Relaxed structures: amorphous Si39Sr39Mg22 oxide

A learned potential made each cell by melting and quenching, and set its density. DFT then relaxed only the atoms.

A cell of the glass (Mg7O46Si13Sr13), relaxed in r2SCAN:
79
Lattice="10.4716 0 0 0 10.4716 0 0 0 10.4716" pbc="T T T"
O 7.788 1.701 0.096
O 2.721 7.509 0.073
O 2.766 10.239 0.138
Mg 6.8 3.392 0.232
Sr 4.962 0.976 0.255
Sr 1.785 5.009 0.357
Si 8.601 5.879 0.357
O 8.317 7.464 0.435
Sr 5.608 7.072 0.692
Si 2.61 8.855 0.939
Sr 1.087 1.37 1.178
Sr 8.147 9.552 1.5
O 3.886 5.305 1.573
O 5.651 3.133 1.778
O 8.909 5.151 1.789
O 1.236 8.873 1.82
O 3.864 8.736 2.099
O 0.236 3.268 2.276
Si 4.604 4.174 2.458
O 5.451 0.365 2.64
O 0.897 5.863 2.606
Si 10.202 4.722 2.702
O 6.337 8.359 2.825
O 10.452 0.245 3.112
Si 5.097 9.337 3.08
Si 0.382 9.163 3.228
O 3.713 3.217 3.42
O 9.513 8.246 3.4
O 5.4 5.211 3.526
Sr 3.134 6.709 3.568
Mg 5.356 2.004 3.72
Sr 9.308 2.151 4.201
O 9.727 4.73 4.258
Mg 0.146 6.719 4.304
O 1.347 8.515 4.391
O 6.856 3.189 4.557
O 4.627 9.137 4.666
Si 6.159 4.651 4.889
Sr 7.66 8.331 5.22
O 4.766 1.182 5.419
O 1.864 5.884 5.394
O 7.141 5.853 5.388
O 8.367 0.3 5.61
Sr 2.784 3.484 5.714
Mg 8.822 5.055 5.944
Si 4.416 10.196 5.982
O 5.089 4.375 6.074
O 10.001 6.661 6.267
Mg 1.465 8.866 6.304
O 0.029 1.755 6.368
O 2.967 10.003 6.636
Si 9.487 0.548 6.752
Si 1.003 6.053 6.767
Sr 6.505 2.132 7.003
O 5.565 9.831 7.132
O 10.427 9.745 7.169
O 8.196 4.017 7.431
O 0.872 4.645 7.503
O 1.644 7.305 7.627
O 3.424 2.535 7.758
O 7.422 8.081 7.755
Sr 6.278 5.501 7.931
O 8.562 0.919 8.11
Sr 1.729 1.013 8.32
Si 6.083 8.784 8.357
Mg 9.803 3.985 8.512
O 5.008 7.567 8.551
Mg 3.223 6.944 8.73
Sr 9.622 8.114 8.84
O 3.632 5.024 8.96
Si 3.842 3.403 9.061
O 5.455 3.071 9.265
O 10.249 2.356 9.566
Si 9.054 1.234 9.665
O 9.822 5.577 9.793
O 6.206 9.498 9.81
O 2.939 2.77 10.291
O 7.17 5.244 10.336
O 9.756 10.369 10.271

A cell of the glass (Mg7O46Si13Sr13), relaxed in r2SCAN:
79
Lattice="10.4716 0 0 0 10.4716 0 0 0 10.4716" pbc="T T T"
Mg 6.673 9.861 -0.001
O 0.71 8.115 0.103
Si 5.296 5.517 0.647
O 4.444 6.887 0.612
Si 7.828 7.009 0.617
Sr 3.017 9.026 0.781
O 2.375 2.656 0.923
O 9.958 4.112 0.896
O 1.052 0.315 1.103
O 8.711 0.122 1.159
O 6.799 5.918 1.33
Mg 10.18 9.223 1.487
O 6.17 0.224 1.7
O 4.581 4.543 1.723
O 8.717 7.754 1.694
Si 1.846 1.474 1.937
Sr 1.937 4.904 2.026
Si 7.644 0.572 2.288
Sr 5.068 2.287 2.614
O 3.119 0.759 2.68
O 7.665 2.106 2.797
O 2.658 7.62 2.89
O 0.872 2.253 3.032
Sr 9.132 3.871 3.355
Sr 4.901 6.581 3.364
O 0.323 8.918 3.483
O 8.028 10.086 3.596
O 0.475 6.302 3.849
Si 1.357 7.702 3.87
Sr 8.652 7.448 3.998
O 5.999 8.436 4.258
O 2.766 4.452 4.416
O 7.498 5.438 4.66
Sr 3.712 9.985 4.689
Mg 1.565 2.803 4.758
Si 6.917 9.653 4.785
O 5.984 0.462 5.006
O 4.718 2.877 5.08
Sr 10.006 0.172 5.19
O 1.927 7.944 5.397
O 10.364 3.521 5.484
Si 3.93 4.196 5.559
O 5.028 5.466 5.586
O 1.947 1.23 5.819
O 8.045 9.135 5.852
Mg 6.275 2.115 5.972
Si 6.664 5.321 6.042
Sr 1.089 5.545 6.2
O 6.832 3.866 6.757
O 8.201 1.551 6.877
O 3.13 4.235 6.961
O 3.988 9.412 7.11
Mg 9.618 2.968 7.164
O 6.969 6.379 7.232
Mg 2.032 8.56 7.243
Si 1.666 1.048 7.42
O 0.897 10.105 7.502
O 5.722 1.074 7.72
O 0.327 7.268 7.916
Sr 8.54 8.153 8.034
O 0.788 2.215 8.122
Si 4.446 0.081 8.163
Si 7.353 1.194 8.241
O 3.133 1.101 8.27
Sr 5.027 7.321 8.592
O 9.368 4.19 8.684
Mg 7.196 4.26 8.687
O 2.636 7.529 8.871
O 7.802 10.293 8.905
Sr 3.139 3.445 9.222
O 7.437 2.386 9.31
Si 1.122 7.179 9.34
O 5.514 4.894 9.629
O 4.83 9.875 9.572
O 0.983 5.557 9.818
Si 9.893 4.958 10.008
O 8.803 6.182 10.046
O 7.001 7.96 10.09
Sr 9.86 1.768 10.307

A cell of the glass (Mg8O47Si13Sr13), relaxed in r2SCAN:
81
Lattice="10.5342 0 0 0 10.5342 0 0 0 10.5342" pbc="T T T"
O 9.733 10.281 0.009
Mg 4.157 0.697 0.521
O 6.597 4.819 0.49
O 2.243 0.193 0.552
O 4.122 2.65 0.756
Sr 1.591 2.78 0.836
O 1.417 5.315 0.828
Sr 8.595 1.604 1.119
O 9.436 7.852 1.051
Sr 9.282 5.34 1.17
O 4.013 6.052 1.239
O 6.408 8.208 1.419
Si 6.467 9.819 1.468
Mg 5.076 4.195 1.579
O 10.057 3.249 1.908
Si 2.518 5.834 1.875
O 5.048 10.378 2.02
Sr 1.003 9.389 2.196
O 7.702 10.233 2.399
Mg 8.293 8.3 2.676
O 2.041 7.106 2.762
O 2.875 4.509 2.891
O 6.077 3.286 3.024
Sr 4.472 8.001 3.143
O 8.572 6.368 3.414
O 0.031 0.975 3.675
O 2.873 10.016 3.741
Mg 10.192 2.939 3.781
Sr 4.567 1.457 3.987
O 9.829 8.955 3.997
Si 6.9 3.497 4.389
O 8.431 3.063 4.502
Si 2.487 4.388 4.489
O 6.631 7.756 4.502
O 0.893 4.268 4.646
Si 7.591 6.456 4.712
Sr 0.192 6.692 4.723
Si 10.149 10.376 4.736
O 6.687 5.089 4.891
O 3.257 3.159 5.158
O 3.102 5.781 5.189
Si 2.593 9.863 5.308
O 6.215 2.567 5.562
O 3.162 8.35 5.676
O 0.998 10.09 5.687
O 9.005 0.241 5.812
O 8.516 6.735 6.05
O 3.527 0.314 6.187
Mg 7.993 1.961 6.332
Si 2.871 6.91 6.413
Sr 7.467 8.991 6.491
Sr 4.906 4.447 6.729
O 1.345 6.844 6.867
Sr 1.913 2.218 7.085
O 9.48 2.786 7.274
O 3.944 6.63 7.571
O 7.428 0.765 7.996
Mg 9.039 6.469 7.964
Mg 3.883 9.92 7.951
Sr 9.979 0.356 8.207
O 5.818 9.272 8.222
O 3.095 3.734 8.344
O 1.907 10.416 8.447
O 10.227 5.059 8.62
Si 9.789 3.501 8.688
O 6.024 3.614 8.682
O 7.371 5.877 8.77
O 9.243 8.289 8.8
Si 6.252 0.162 8.903
O 4.793 0.929 9.044
Sr 1.967 5.833 9.059
O 0.329 2.499 9.356
Mg 4.431 2.862 9.384
Si 7.072 4.473 9.521
O 8.459 3.549 9.719
O 3.556 8.896 9.732
Sr 5.445 7.238 9.863
Si 2.133 9.648 9.855
O 0.996 8.485 10.187
Si 9.838 8.691 10.267
O 6.686 0.001 10.499

A cell of the glass (Mg7O46Si13Sr13), relaxed in r2SCAN:
79
Lattice="10.4716 0 0 0 10.4716 0 0 0 10.4716" pbc="T T T"
Sr 5.37 2.51 0.016
O 6.99 4.414 0.064
O 3.055 1.608 0.172
Si 8.899 8.063 0.289
O 0.03 8.243 0.314
O 3.022 7.066 0.396
O 10.197 1.137 0.506
Mg 1.071 6.613 0.704
O 7.547 1.528 0.828
Sr 1.48 3.336 0.831
O 2.819 9.657 0.971
Sr 6.426 9.779 1.173
Si 9.034 1.765 1.442
Si 3.064 0.727 1.506
O 9.402 3.398 1.605
Si 3.177 8.145 1.579
Sr 5.675 5.775 1.666
O 8.363 8.309 1.832
O 3.907 3.716 1.934
O 0.304 5.487 2.142
O 4.567 0.746 2.232
O 4.687 8.137 2.211
Sr 0.204 9.664 2.397
O 1.913 1.149 2.531
Si 9.415 4.731 2.615
O 8.005 5.533 2.622
O 2.032 7.892 2.695
O 9.174 1.182 2.956
Mg 8.101 7.266 3.502
Si 3.951 3.797 3.552
Si 4.818 0.805 3.887
O 4.85 5.101 3.863
O 9.584 4.17 4.138
O 6.346 0.345 4.155
Sr 0.612 2.297 4.21
O 4.704 2.415 4.243
Mg 4.648 8.4 4.191
Sr 7.531 2.58 4.442
O 2.55 3.869 4.388
Sr 1.654 6.323 4.518
O 6.521 7.766 4.628
O 3.839 10.226 4.608
O 9.711 7.29 4.658
Mg 5.275 6.117 5.461
Mg 7.132 9.493 5.461
O 9.33 9.746 5.538
O 3.694 7.424 5.576
O 6.715 4.512 5.922
O 1.191 0.687 6.017
O 9.224 1.862 6.013
Si 9.898 8.222 6.004
Mg 2.606 9.49 6.045
Sr 9.016 5.266 6.279
O 1.008 8.265 6.336
Si 10.071 0.556 6.439
Sr 2.865 3.193 6.836
O 0.893 4.852 7.05
O 8.85 7.635 7.082
O 4.579 5.072 7.262
O 6.437 9.749 7.257
Si 6.077 4.414 7.42
O 3.598 9.714 7.782
O 9.895 0.129 7.955
O 6.056 2.975 8.111
O 7.1 5.542 8.208
Sr 3.233 7.015 8.215
Mg 7.336 7.967 8.301
Si 5.153 9.604 8.34
Si 0.547 4.377 8.576
Sr 7.853 0.997 8.773
O 1.217 2.906 8.757
O 9.324 4.374 8.844
O 5.386 8.045 8.826
Sr 1.343 0.297 9.291
O 5.506 0.202 9.517
Si 8.007 5.131 9.554
O 1.199 5.342 9.691
O 8.033 9.054 9.828
O 8.504 6.565 10.154

A cell of the glass (Mg7O46Si13Sr13), relaxed in r2SCAN:
79
Lattice="10.4716 0 0 0 10.4716 0 0 0 10.4716" pbc="T T T"
Sr 8.796 0.123 0.007
O 2.739 1.343 0.178
O 6.106 10.059 0.184
O 7.152 2.39 0.389
O 7.848 7.27 0.435
Si 1.223 1.829 0.478
Sr 7.71 4.763 0.56
Sr 2.062 8.932 0.837
O 3.534 6.755 0.962
Si 9.374 7.389 0.983
O 0.481 0.572 1.154
O 0.938 3.233 1.281
Sr 4.937 1.392 1.477
O 9.92 5.944 1.542
Sr 5.742 7.967 1.485
O 9.316 8.537 2.213
O 8.649 0.729 2.429
O 6.14 5.559 2.513
Mg 10.436 4.313 2.748
O 4.252 9.73 2.665
O 8.335 4.16 2.993
Sr 3.684 5.205 2.981
Si 8.508 9.709 3.095
Mg 0.189 0.771 3.151
O 7.004 9.244 3.175
O 2.116 8.289 3.39
O 2.017 0.448 3.579
Mg 8.212 2.258 3.59
O 4.445 2.75 3.564
Si 7.148 5.086 3.686
Si 2.975 9.61 3.713
O 1.268 5.222 3.932
O 10.22 2.504 4.21
Sr 10.445 7.461 4.309
Mg 5.631 9.846 4.378
O 9.498 9.898 4.372
O 6.604 1.433 4.471
O 7.705 6.399 4.492
Si 5.542 2.677 4.77
O 6.403 4.093 4.758
O 3.745 9.755 5.163
Sr 2.748 1.73 5.44
Si 1.837 5.284 5.492
O 3.447 5.311 5.512
Si 10.285 3.121 5.747
O 6.308 8.481 5.703
Si 7.4 7.287 5.886
O 9.094 4.107 5.981
O 1.301 3.78 6.076
O 4.855 2.503 6.205
O 1.19 6.528 6.272
O 8.852 7.886 6.284
Sr 8.299 10.293 6.582
O 10.229 1.837 6.788
O 6.873 6.252 7.042
Sr 4.111 8.179 7.023
Mg 8.246 4.844 7.496
Sr 4.833 4.516 7.601
O 2.101 1.013 7.689
Si 0.556 1.152 8.076
Sr 0.125 7.772 8.066
O 4.752 10.104 8.341
O 10.187 10.279 8.32
O 7.265 8.987 8.517
O 7.061 1.011 8.613
O 7.08 3.75 8.592
Mg 3.626 1.148 8.867
O 9.109 5.82 8.924
Mg 7.246 7.086 8.933
Si 6.189 10.066 9.048
O 2.733 7.787 9.127
Si 6.56 2.427 9.349
O 3.066 5.168 9.253
O 5.238 6.734 9.347
O 0.452 2.129 9.441
O 4.95 2.451 9.383
Si 3.647 6.586 9.803
Sr 0.759 4.895 9.857
O 10.425 8.063 10.451

A cell of the glass (Mg8O47Si13Sr13), relaxed in r2SCAN:
81
Lattice="10.5342 0 0 0 10.5342 0 0 0 10.5342" pbc="T T T"
O 2.602 8.063 0.415
Mg 0.474 6.493 0.467
O 6.733 2.878 0.632
O 2.216 5.486 0.553
O 4.744 6.504 0.558
O 9.77 0.395 0.67
Si 3.22 6.685 1.109
Sr 8.365 9.053 1.077
O 5.66 9.081 1.261
O 1.72 0.888 1.39
Si 0.152 1.102 1.838
O 10.281 2.688 1.84
Mg 6.643 6.053 1.8
O 10.13 7.26 2.002
Si 6.083 3.024 2.126
Sr 2.686 3.133 2.092
O 4.858 1.923 2.177
O 5.482 4.532 2.328
O 8.337 5.342 2.586
O 3.146 6.739 2.744
Sr 2.377 9.354 2.821
Si 5.806 8.931 2.889
Mg 8.899 3.422 3.083
Si 9.376 6.445 3.211
O 6.025 7.334 3.225
O 7.095 9.916 3.23
O 10.522 0.412 3.305
O 7.135 2.528 3.268
Mg 5.718 0.975 3.734
Mg 4.638 5.904 3.823
O 4.642 9.698 3.753
O 10.389 5.446 4.112
O 8.746 7.536 4.202
O 2.484 2.057 4.483
O 3.747 4.318 4.73
O 9.855 2.969 4.811
Sr 8.906 9.808 4.849
Mg 0.67 1.547 4.872
O 1.918 8.708 5.083
Sr 1.958 6.217 5.275
O 5.033 1.913 5.355
Si 3.643 2.805 5.357
Si 9.846 4.481 5.436
O 8.305 4.819 5.745
O 4.545 7.006 5.733
Sr 7.225 6.927 6.013
O 0.38 0.11 6.146
Si 1.135 9.248 6.373
Sr 4.404 9.658 6.457
O 0.402 4.759 6.559
O 10.449 8.109 6.704
Sr 6.85 3.196 6.763
O 7.248 9.483 6.788
O 3.252 2.886 6.981
Si 4.429 6.453 7.273
O 5.525 5.291 7.444
O 2.874 6.111 7.682
O 2.12 9.187 7.657
O 8.703 6.833 8.231
Si 9.875 7.971 8.227
Si 7.692 10.089 8.238
O 7.714 1.178 8.318
O 4.693 7.72 8.333
O 3.897 0.617 8.414
Si 3.132 2.041 8.418
O 9.239 9.439 8.625
O 1.53 2.013 8.742
Sr 1.405 4.46 8.669
O 7.712 4.382 8.855
Mg 2.599 7.722 8.888
O 0.492 7.638 9.307
Si 8.409 5.703 9.446
O 6.82 9.523 9.494
O 3.816 2.914 9.618
Sr 1.151 10.408 9.649
Sr 5.425 4.588 9.804
Sr 8.898 2.593 10.105
O 9.824 5.208 10.075
Mg 5.719 7.953 10.072
Sr 5.341 0.829 10.421
O 7.394 6.536 10.473
